Relaxed crystal structures

Nb8Fe (Fmmm), relaxed in r2SCAN:
{"group": "Fmmm", "cell": {"a": 4.582, "b": 9.8, "c": 13.705}, "sites": [["Nb", "8h", 0, 0.3406, 0], ["Nb", "8i", 0, 0, 0.3361], ["Nb", "16m", 0, 0.1629, 0.1623], ["Fe", "4a", 0, 0, 0]]}

Ni7Cu5 (Pmm2), relaxed in r2SCAN:
{"group": "Pmm2", "cell": {"a": 2.48, "b": 7.461, "c": 7.03}, "sites": [["Ni", "1a", 0, 0, 0], ["Ni", "1a", 0, 0, 0.4825], ["Ni", "1d", 0.5, 0.5, 0.7326], ["Ni", "2g", 0, 0.3334, 0.4915], ["Ni", "2h", 0.5, 0.1658, 0.2456], ["Cu", "1d", 0.5, 0.5, 0.2423], ["Cu", "2g", 0, 0.3329, 0.9897], ["Cu", "2h", 0.5, 0.164, 0.7402]]}

Y2Ni (C2/m), relaxed in r2SCAN:
{"group": "C2/m", "cell": {"a": 12.478, "b": 3.65, "c": 7.995, "beta": 125.92}, "sites": [["Y", "4i", 0.0869, 0, 0.3917], ["Y", "4i", 0.3329, 0, 0.9257], ["Ni", "4i", 0.3783, 0, 0.3153]]}

Y2Ni (Pnma), relaxed in r2SCAN:
{"group": "Pnma", "cell": {"a": 6.911, "b": 4.831, "c": 8.494}, "sites": [["Y", "4c", 0.8617, 0.25, 0.0883], ["Y", "4c", 0.9852, 0.25, 0.6636], ["Ni", "4c", 0.2589, 0.25, 0.0874]]}
